Relaxed structures: Tl3NbO4

In Tl3NbO4, every Tl atom was replaced by K, Rb or In. Each began in the structure of Tl3NbO4, and the atoms and the lattice relaxed within its symmetry.

Tl3NbO4 (Imm2), relaxed in SCAN+rVV10 (VASP):
{"group": "Imm2", "cell": {"a": 6.136, "b": 8.308, "c": 6.413}, "sites": [["Nb", "2b", 0, 0.5, 0.9442], ["O", "4c", 0.2423, 0, 0.291], ["O", "4d", 0, 0.3176, 0.1062], ["Tl", "2a", 0, 0, 0.9821], ["Tl", "4d", 0, 0.2297, 0.4666]]}

Tl3NbO4 (Imm2), relaxed in LDA (SIESTA):
{"group": "Imm2", "cell": {"a": 6.049, "b": 8.149, "c": 6.264}, "sites": [["Nb", "2b", 0, 0.5, 0.942], ["O", "4c", 0.2385, 0, 0.2865], ["O", "4d", 0, 0.313, 0.1066], ["Tl", "2a", 0, 0, 0.9724], ["Tl", "4d", 0, 0.229, 0.4767]]}

K3NbO4 (Imm2), unstable to distortion according to a learned potential, relaxed in PBEsol (our DFT code):
{"group": "Imm2", "cell": {"a": 6.296, "b": 8.459, "c": 6.813}, "sites": [["K", "2a", 0, 0, 0.0202], ["K", "4d", 0, 0.2244, 0.4489], ["Nb", "2b", 0, 0.5, 0.9482], ["O", "4c", 0.242, 0.5, 0.7952], ["O", "4d", 0, 0.3176, 0.0986]]}

K3NbO4 (Imm2), unstable to distortion according to a learned potential, relaxed in SCAN+rVV10 (VASP):
{"group": "Imm2", "cell": {"a": 6.225, "b": 8.408, "c": 6.544}, "sites": [["K", "2a", 0, 0, 0.9983], ["K", "4d", 0, 0.229, 0.4687], ["Nb", "2b", 0, 0.5, 0.9455], ["O", "4c", 0.242, 0.5, 0.7849], ["O", "4d", 0, 0.3163, 0.1014]]}

K3NbO4 (Imm2), unstable to distortion according to a learned potential, relaxed in LDA (SIESTA):
{"group": "Imm2", "cell": {"a": 6.067, "b": 8.236, "c": 6.426}, "sites": [["K", "2a", 0, 0, 0.9951], ["K", "4d", 0, 0.2276, 0.4685], ["Nb", "2b", 0, 0.5, 0.9465], ["O", "4c", 0.2488, 0.5, 0.7841], ["O", "4d", 0, 0.3119, 0.1035]]}

Rb3NbO4 (Imm2), unstable to distortion according to a learned potential, relaxed in PBEsol (our DFT code):
{"group": "Imm2", "cell": {"a": 6.398, "b": 8.699, "c": 6.806}, "sites": [["Nb", "2b", 0, 0.5, 0.9454], ["O", "4c", 0.2371, 0.5, 0.7906], ["O", "4d", 0, 0.3227, 0.0965], ["Rb", "2a", 0, 0, 0.9998], ["Rb", "4d", 0, 0.2309, 0.4671]]}

Rb3NbO4 (Imm2), unstable to distortion according to a learned potential, relaxed in SCAN+rVV10 (VASP):
{"group": "Imm2", "cell": {"a": 6.326, "b": 8.667, "c": 6.624}, "sites": [["Nb", "2b", 0, 0.5, 0.9441], ["O", "4c", 0.2374, 0.5, 0.7837], ["O", "4d", 0, 0.3218, 0.0984], ["Rb", "2a", 0, 0, 0.9814], ["Rb", "4d", 0, 0.2338, 0.482]]}

Rb3NbO4 (Imm2), unstable to distortion according to a learned potential, relaxed in LDA (SIESTA):
{"group": "Imm2", "cell": {"a": 6.142, "b": 8.467, "c": 6.453}, "sites": [["Nb", "2b", 0, 0.5, 0.9444], ["O", "4c", 0.2445, 0.5, 0.7807], ["O", "4d", 0, 0.3171, 0.1014], ["Rb", "2a", 0, 0, 0.9733], ["Rb", "4d", 0, 0.2336, 0.486]]}

In3NbO4 (Imm2), relaxed in SCAN+rVV10 (VASP):
{"group": "Imm2", "cell": {"a": 6.254, "b": 7.761, "c": 6.008}, "sites": [["In", "2a", 0, 0, 0.9803], ["In", "4d", 0, 0.2305, 0.4652], ["Nb", "2b", 0, 0.5, 0.9198], ["O", "4c", 0.2112, 0, 0.311], ["O", "4d", 0, 0.3113, 0.1007]]}

In3NbO4 (Imm2), relaxed in LDA (SIESTA):
{"group": "Imm2", "cell": {"a": 6.223, "b": 7.652, "c": 5.854}, "sites": [["In", "2a", 0, 0, 0.9745], ["In", "4d", 0, 0.2295, 0.4737], ["Nb", "2b", 0, 0.5, 0.9135], ["O", "4c", 0.207, 0, 0.3105], ["O", "4d", 0, 0.3073, 0.0987]]}

K3NbO4 (Imm2), held on the lattice of Tl3NbO4, relaxed in r2SCAN (our DFT code):
{"group": "Imm2", "cell": {"a": 6.181, "b": 8.41, "c": 6.592}, "sites": [["K", "2a", 0, 0, 0.9994], ["K", "4d", 0, 0.2295, 0.4664], ["Nb", "2b", 0, 0.5, 0.9463], ["O", "4c", 0.2435, 0.5, 0.7863], ["O", "4d", 0, 0.3161, 0.1014]]}

K3NbO4 (Imm2), held on the lattice of Tl3NbO4, relaxed in PBEsol (our DFT code):
{"group": "Imm2", "cell": {"a": 6.155, "b": 8.35, "c": 6.49}, "sites": [["K", "2a", 0, 0, 0.9969], ["K", "4d", 0, 0.2282, 0.4679], ["Nb", "2b", 0, 0.5, 0.9464], ["O", "4c", 0.2446, 0.5, 0.7843], ["O", "4d", 0, 0.3149, 0.103]]}

K3NbO4 (Imm2), held on the lattice of Tl3NbO4, relaxed in SCAN+rVV10 (VASP):
{"group": "Imm2", "cell": {"a": 6.136, "b": 8.303, "c": 6.417}, "sites": [["K", "2a", 0, 0, 0.9861], ["K", "4d", 0, 0.2318, 0.4777], ["Nb", "2b", 0, 0.5, 0.9449], ["O", "4c", 0.2436, 0.5, 0.78], ["O", "4d", 0, 0.3142, 0.1037]]}

K3NbO4 (Imm2), held on the lattice of Tl3NbO4, relaxed in LDA (SIESTA):
{"group": "Imm2", "cell": {"a": 6.049, "b": 8.149, "c": 6.265}, "sites": [["K", "2a", 0, 0, 0.9836], ["K", "4d", 0, 0.2295, 0.4787], ["Nb", "2b", 0, 0.5, 0.9452], ["O", "4c", 0.2484, 0.5, 0.778], ["O", "4d", 0, 0.3101, 0.1058]]}
